Relaxed surfaces of La10Ir23 (P-3m1)

Miller indices refer to the conventional cell with roughly a = 5.5 Å, c = 24.1 Å. A slab's termination, or an adsorbate's site, needn't be the most stable one. Unless it was free, the lattice is the bulk crystal's, which may come from another functional.

A (10-13) slab (46 Ir and 20 La atoms), relaxed in RPBE with the first 30 atoms held:
66
Lattice="5.5288 0 0 2.7644 28.2507 0 0 0 24.3568" pbc="T T F"
Ir 5.529 23.075 10.348
Ir 5.529 20.345 10.593
La 5.529 1.758 10.739
Ir 5.529 17.604 10.813
Ir 1.435 10.006 10.94
Ir 4.094 10.006 10.94
Ir 5.529 14.911 11.092
La 2.764 24.525 11.208
Ir 5.529 12.206 11.276
Ir 1.394 4.57 11.465
Ir 4.135 4.57 11.465
La 2.764 19.026 11.668
Ir 4.15 27.343 11.943
Ir 6.908 27.343 11.943
La 2.764 13.273 11.978
La 2.764 7.675 12.379
Ir 4.143 21.855 12.414
Ir 6.914 21.855 12.414
La 2.764 1.921 12.689
Ir 4.135 16.377 12.892
Ir 6.922 16.377 12.892
Ir 5.529 8.742 13.08
La 5.529 24.673 13.149
Ir 5.529 6.036 13.265
Ir 1.435 10.941 13.417
Ir 4.094 10.941 13.417
Ir 5.529 3.343 13.544
La 5.529 19.189 13.618
Ir 5.529 0.602 13.763
Ir 2.764 26.123 14.009
Ir 1.376 1.502 8.08
Ir 4.153 1.502 8.08
La 5.529 10.845 8.302
La 5.529 4.181 8.425
La 2.764 27.236 8.832
Ir 2.764 11.256 9.045
Ir 4.116 18.862 8.963
Ir 6.942 18.862 8.963
Ir 2.764 8.423 9.303
Ir 1.357 13.421 9.296
Ir 4.172 13.421 9.296
La 2.764 21.449 9.267
Ir 2.764 3.148 9.622
Ir 2.764 5.884 9.569
La 2.764 16.11 9.645
Ir 2.764 0.175 9.929
La 5.529 7.282 10.29
Ir 5.529 25.675 10.271
La 5.529 13.665 14.067
Ir 2.764 23.523 14.086
Ir 2.764 20.772 14.428
La 2.764 4.837 14.712
Ir 2.764 17.799 14.735
Ir 2.764 15.064 14.788
Ir 1.357 7.526 15.06
Ir 4.172 7.526 15.06
Ir 2.764 12.524 15.054
La 5.529 27.749 15.09
Ir 2.764 9.691 15.312
Ir 1.413 2.085 15.394
Ir 4.116 2.085 15.394
La 5.529 21.962 15.525
La 5.529 16.767 15.932
La 5.529 10.102 16.054
Ir 4.153 19.446 16.277
Ir 6.905 19.446 16.277

A (10-13) slab (46 Ir and 20 La atoms), relaxed in RPBE with the first 41 atoms held:
66
Lattice="5.5288 0 0 2.7644 28.2507 0 0 0 24.3568" pbc="T T F"
Ir 1.376 1.502 6.83
Ir 4.153 1.502 6.83
La 5.529 10.845 7.052
La 5.529 4.181 7.175
La 2.764 27.236 7.582
Ir 4.116 18.862 7.713
Ir 6.942 18.862 7.713
Ir 2.764 11.256 7.795
Ir 1.357 13.421 8.046
Ir 4.172 13.421 8.046
La 2.764 21.449 8.017
Ir 2.764 8.423 8.053
Ir 2.764 5.884 8.319
Ir 2.764 3.148 8.372
La 2.764 16.11 8.395
Ir 2.764 0.175 8.679
La 5.529 7.282 9.04
Ir 5.529 25.675 9.021
Ir 5.529 23.075 9.098
Ir 5.529 20.345 9.343
La 5.529 1.758 9.489
Ir 5.529 17.604 9.563
Ir 1.435 10.006 9.69
Ir 4.094 10.006 9.69
Ir 5.529 14.911 9.842
Ir 5.529 12.206 10.026
La 2.764 24.525 9.958
Ir 1.394 4.57 10.215
Ir 4.135 4.57 10.215
La 2.764 19.026 10.418
La 2.764 13.273 10.728
Ir 4.15 27.343 10.693
Ir 6.908 27.343 10.693
La 2.764 7.675 11.129
Ir 4.143 21.855 11.164
Ir 6.914 21.855 11.164
La 2.764 1.921 11.439
Ir 4.135 16.377 11.642
Ir 6.922 16.377 11.642
Ir 5.529 8.742 11.83
La 5.529 24.673 11.899
Ir 5.529 6.038 12.036
Ir 5.529 3.409 12.239
Ir 1.384 10.992 12.175
Ir 4.145 10.992 12.175
La 5.529 19.175 12.282
Ir 5.529 0.431 12.524
Ir 2.764 25.995 12.643
La 5.529 13.717 12.829
Ir 2.764 23.445 12.849
Ir 2.764 20.713 13.153
La 2.764 4.841 13.465
Ir 2.764 15.058 13.537
Ir 2.764 17.793 13.471
Ir 1.364 7.523 13.814
Ir 4.164 7.523 13.814
Ir 2.764 12.519 13.792
La 5.529 27.722 13.824
Ir 2.764 9.702 14.027
Ir 1.393 2.046 14.06
Ir 4.136 2.046 14.06
La 5.529 21.922 14.273
La 5.529 16.806 14.697
La 5.529 10.074 14.806
Ir 4.151 19.429 15.021
Ir 6.906 19.429 15.021

A (10-13) slab with N added as an adsorbate (46 Ir, 20 La and 1 N atoms), relaxed in RPBE with the first 41 atoms held:
67
Lattice="5.5288 0 0 2.7644 28.2507 0 0 0 24.3568" pbc="T T F"
Ir 1.376 1.502 6.83
Ir 4.153 1.502 6.83
La 5.529 10.845 7.052
La 5.529 4.181 7.175
La 2.764 27.236 7.582
Ir 4.116 18.862 7.713
Ir 6.942 18.862 7.713
Ir 2.764 11.256 7.795
Ir 1.357 13.421 8.046
Ir 4.172 13.421 8.046
La 2.764 21.449 8.017
Ir 2.764 8.423 8.053
Ir 2.764 5.884 8.319
Ir 2.764 3.148 8.372
La 2.764 16.11 8.395
Ir 2.764 0.175 8.679
La 5.529 7.282 9.04
Ir 5.529 25.675 9.021
Ir 5.529 23.075 9.098
Ir 5.529 20.345 9.343
La 5.529 1.758 9.489
Ir 5.529 17.604 9.563
Ir 1.435 10.006 9.69
Ir 4.094 10.006 9.69
Ir 5.529 14.911 9.842
Ir 5.529 12.206 10.026
La 2.764 24.525 9.958
Ir 1.394 4.57 10.215
Ir 4.135 4.57 10.215
La 2.764 19.026 10.418
La 2.764 13.273 10.728
Ir 4.15 27.343 10.693
Ir 6.908 27.343 10.693
La 2.764 7.675 11.129
Ir 4.143 21.855 11.164
Ir 6.914 21.855 11.164
La 2.764 1.921 11.439
Ir 4.135 16.377 11.642
Ir 6.922 16.377 11.642
Ir 5.529 8.742 11.83
La 5.529 24.673 11.899
Ir 5.526 6.047 12.008
Ir 5.527 3.399 12.236
Ir 1.384 10.973 12.152
Ir 4.155 11.01 12.188
La 5.531 19.201 12.277
Ir 5.526 0.446 12.514
Ir 2.765 26.012 12.644
Ir 2.761 23.464 12.841
La 5.478 13.711 12.876
Ir 2.769 20.743 13.152
La 2.759 4.814 13.469
Ir 2.755 17.87 13.46
Ir 2.703 15.269 13.65
Ir 1.374 7.465 13.818
Ir 4.159 7.469 13.817
La 5.517 27.721 13.824
Ir 2.665 12.325 13.935
Ir 2.769 9.653 13.982
Ir 1.403 2.039 14.067
Ir 4.135 2.051 14.064
La 5.558 21.963 14.278
N 1.981 13.888 14.705
La 5.473 16.883 14.73
La 5.519 9.985 14.804
Ir 4.15 19.471 15.026
Ir 6.894 19.493 15.023

A (10-13) slab with N added as an adsorbate (46 Ir, 20 La and 1 N atoms), relaxed in RPBE with the first 41 atoms held:
67
Lattice="5.5288 0 0 2.7644 28.2507 0 0 0 24.3568" pbc="T T F"
Ir 1.376 1.502 6.83
Ir 4.153 1.502 6.83
La 5.529 10.845 7.052
La 5.529 4.181 7.175
La 2.764 27.236 7.582
Ir 4.116 18.862 7.713
Ir 6.942 18.862 7.713
Ir 2.764 11.256 7.795
Ir 1.357 13.421 8.046
Ir 4.172 13.421 8.046
La 2.764 21.449 8.017
Ir 2.764 8.423 8.053
Ir 2.764 5.884 8.319
Ir 2.764 3.148 8.372
La 2.764 16.11 8.395
Ir 2.764 0.175 8.679
La 5.529 7.282 9.04
Ir 5.529 25.675 9.021
Ir 5.529 23.075 9.098
Ir 5.529 20.345 9.343
La 5.529 1.758 9.489
Ir 5.529 17.604 9.563
Ir 1.435 10.006 9.69
Ir 4.094 10.006 9.69
Ir 5.529 14.911 9.842
Ir 5.529 12.206 10.026
La 2.764 24.525 9.958
Ir 1.394 4.57 10.215
Ir 4.135 4.57 10.215
La 2.764 19.026 10.418
La 2.764 13.273 10.728
Ir 4.15 27.343 10.693
Ir 6.908 27.343 10.693
La 2.764 7.675 11.129
Ir 4.143 21.855 11.164
Ir 6.914 21.855 11.164
La 2.764 1.921 11.439
Ir 4.135 16.377 11.642
Ir 6.922 16.377 11.642
Ir 5.529 8.742 11.83
La 5.529 24.673 11.899
Ir 5.529 6.047 12.008
Ir 5.53 3.4 12.236
Ir 1.393 10.981 12.164
Ir 4.141 10.986 12.163
La 5.529 19.212 12.272
Ir 5.528 0.447 12.514
Ir 2.766 26.017 12.646
Ir 2.762 23.47 12.838
La 5.531 13.71 12.86
Ir 2.767 20.753 13.154
La 2.763 4.812 13.471
Ir 2.761 17.901 13.451
Ir 2.766 15.305 13.677
Ir 1.372 7.464 13.818
Ir 4.158 7.459 13.817
La 5.53 27.721 13.825
Ir 2.77 9.641 13.993
Ir 2.765 12.295 13.956
Ir 1.398 2.043 14.067
Ir 4.131 2.048 14.065
La 5.53 21.97 14.284
La 5.527 16.936 14.735
La 5.533 9.978 14.802
N 2.771 13.891 14.89
Ir 4.155 19.501 15.032
Ir 6.904 19.504 15.033

A (10-13) slab with N added as an adsorbate (46 Ir, 20 La and 1 N atoms), relaxed in RPBE with the first 41 atoms held:
67
Lattice="5.5288 0 0 2.7644 28.2507 0 0 0 24.3568" pbc="T T F"
Ir 1.376 1.502 6.83
Ir 4.153 1.502 6.83
La 5.529 10.845 7.052
La 5.529 4.181 7.175
La 2.764 27.236 7.582
Ir 4.116 18.862 7.713
Ir 6.942 18.862 7.713
Ir 2.764 11.256 7.795
Ir 1.357 13.421 8.046
Ir 4.172 13.421 8.046
La 2.764 21.449 8.017
Ir 2.764 8.423 8.053
Ir 2.764 5.884 8.319
Ir 2.764 3.148 8.372
La 2.764 16.11 8.395
Ir 2.764 0.175 8.679
La 5.529 7.282 9.04
Ir 5.529 25.675 9.021
Ir 5.529 23.075 9.098
Ir 5.529 20.345 9.343
La 5.529 1.758 9.489
Ir 5.529 17.604 9.563
Ir 1.435 10.006 9.69
Ir 4.094 10.006 9.69
Ir 5.529 14.911 9.842
Ir 5.529 12.206 10.026
La 2.764 24.525 9.958
Ir 1.394 4.57 10.215
Ir 4.135 4.57 10.215
La 2.764 19.026 10.418
La 2.764 13.273 10.728
Ir 4.15 27.343 10.693
Ir 6.908 27.343 10.693
La 2.764 7.675 11.129
Ir 4.143 21.855 11.164
Ir 6.914 21.855 11.164
La 2.764 1.921 11.439
Ir 4.135 16.377 11.642
Ir 6.922 16.377 11.642
Ir 5.529 8.742 11.83
La 5.529 24.673 11.899
Ir 5.531 6.051 12.028
Ir 1.384 10.99 12.177
Ir 4.15 10.992 12.177
Ir 5.529 3.437 12.27
La 5.53 19.178 12.28
Ir 5.53 0.447 12.529
Ir 2.764 26.003 12.652
La 5.529 13.715 12.83
Ir 2.764 23.443 12.851
Ir 2.77 20.717 13.155
La 2.766 4.859 13.414
Ir 2.762 15.061 13.533
Ir 2.765 17.8 13.465
Ir 1.365 7.53 13.815
Ir 4.166 7.528 13.816
Ir 2.766 12.524 13.79
La 5.533 27.56 13.858
Ir 2.769 9.708 14.031
Ir 1.283 2.018 14.161
Ir 4.245 2.018 14.16
La 5.545 21.934 14.271
La 5.527 16.802 14.693
La 5.532 10.064 14.82
Ir 4.159 19.426 15.013
Ir 6.897 19.43 15.014
N 2.763 1.397 15.17

A (10-13) slab with O added as an adsorbate (46 Ir, 20 La and 1 O atoms), relaxed in RPBE with the first 41 atoms held:
67
Lattice="5.5288 0 0 2.7644 28.2507 0 0 0 24.3568" pbc="T T F"
Ir 1.376 1.502 6.83
Ir 4.153 1.502 6.83
La 5.529 10.845 7.052
La 5.529 4.181 7.175
La 2.764 27.236 7.582
Ir 4.116 18.862 7.713
Ir 6.942 18.862 7.713
Ir 2.764 11.256 7.795
Ir 1.357 13.421 8.046
Ir 4.172 13.421 8.046
La 2.764 21.449 8.017
Ir 2.764 8.423 8.053
Ir 2.764 5.884 8.319
Ir 2.764 3.148 8.372
La 2.764 16.11 8.395
Ir 2.764 0.175 8.679
La 5.529 7.282 9.04
Ir 5.529 25.675 9.021
Ir 5.529 23.075 9.098
Ir 5.529 20.345 9.343
La 5.529 1.758 9.489
Ir 5.529 17.604 9.563
Ir 1.435 10.006 9.69
Ir 4.094 10.006 9.69
Ir 5.529 14.911 9.842
Ir 5.529 12.206 10.026
La 2.764 24.525 9.958
Ir 1.394 4.57 10.215
Ir 4.135 4.57 10.215
La 2.764 19.026 10.418
La 2.764 13.273 10.728
Ir 4.15 27.343 10.693
Ir 6.908 27.343 10.693
La 2.764 7.675 11.129
Ir 4.143 21.855 11.164
Ir 6.914 21.855 11.164
La 2.764 1.921 11.439
Ir 4.135 16.377 11.642
Ir 6.922 16.377 11.642
Ir 5.529 8.742 11.83
La 5.529 24.673 11.899
Ir 5.531 6.041 12.028
Ir 1.383 10.992 12.178
Ir 4.15 10.993 12.178
Ir 5.528 3.431 12.272
La 5.529 19.179 12.279
Ir 5.53 0.438 12.522
Ir 2.763 26.011 12.648
La 5.529 13.717 12.83
Ir 2.764 23.45 12.85
Ir 2.767 20.72 13.156
La 2.765 4.839 13.403
Ir 2.762 15.059 13.534
Ir 2.764 17.798 13.465
Ir 1.365 7.514 13.814
Ir 4.164 7.513 13.814
Ir 2.767 12.521 13.79
La 5.531 27.63 13.929
Ir 2.766 9.695 14.02
Ir 1.268 1.997 14.153
Ir 4.263 1.996 14.153
La 5.537 21.933 14.27
La 5.529 16.804 14.694
La 5.53 10.055 14.813
Ir 4.159 19.427 15.012
Ir 6.9 19.431 15.014
O 2.766 1.272 15.311

A (10-13) slab with O added as an adsorbate (46 Ir, 20 La and 1 O atoms), relaxed in RPBE with the first 41 atoms held:
67
Lattice="5.5288 0 0 2.7644 28.2507 0 0 0 24.3568" pbc="T T F"
Ir 1.376 1.502 6.83
Ir 4.153 1.502 6.83
La 5.529 10.845 7.052
La 5.529 4.181 7.175
La 2.764 27.236 7.582
Ir 4.116 18.862 7.713
Ir 6.942 18.862 7.713
Ir 2.764 11.256 7.795
Ir 1.357 13.421 8.046
Ir 4.172 13.421 8.046
La 2.764 21.449 8.017
Ir 2.764 8.423 8.053
Ir 2.764 5.884 8.319
Ir 2.764 3.148 8.372
La 2.764 16.11 8.395
Ir 2.764 0.175 8.679
La 5.529 7.282 9.04
Ir 5.529 25.675 9.021
Ir 5.529 23.075 9.098
Ir 5.529 20.345 9.343
La 5.529 1.758 9.489
Ir 5.529 17.604 9.563
Ir 1.435 10.006 9.69
Ir 4.094 10.006 9.69
Ir 5.529 14.911 9.842
Ir 5.529 12.206 10.026
La 2.764 24.525 9.958
Ir 1.394 4.57 10.215
Ir 4.135 4.57 10.215
La 2.764 19.026 10.418
La 2.764 13.273 10.728
Ir 4.15 27.343 10.693
Ir 6.908 27.343 10.693
La 2.764 7.675 11.129
Ir 4.143 21.855 11.164
Ir 6.914 21.855 11.164
La 2.764 1.921 11.439
Ir 4.135 16.377 11.642
Ir 6.922 16.377 11.642
Ir 5.529 8.742 11.83
La 5.529 24.673 11.899
Ir 5.53 6.033 12.049
Ir 5.527 3.411 12.244
Ir 1.387 10.986 12.178
Ir 4.142 10.988 12.179
La 5.529 19.12 12.325
Ir 5.529 0.45 12.51
Ir 2.765 26.006 12.642
La 5.528 13.697 12.809
Ir 2.763 23.453 12.846
Ir 2.756 20.763 13.22
La 2.765 4.844 13.468
Ir 2.76 15.066 13.538
Ir 2.767 17.78 13.476
Ir 1.363 7.531 13.812
Ir 4.165 7.53 13.814
Ir 2.765 12.527 13.796
La 5.524 27.722 13.827
Ir 2.766 9.706 14.037
Ir 1.404 2.049 14.061
Ir 4.128 2.05 14.06
La 5.5 21.935 14.177
La 5.53 10.078 14.816
La 5.537 16.679 14.831
Ir 7.022 19.347 15.109
Ir 4.047 19.35 15.108
O 5.533 18.535 16.233
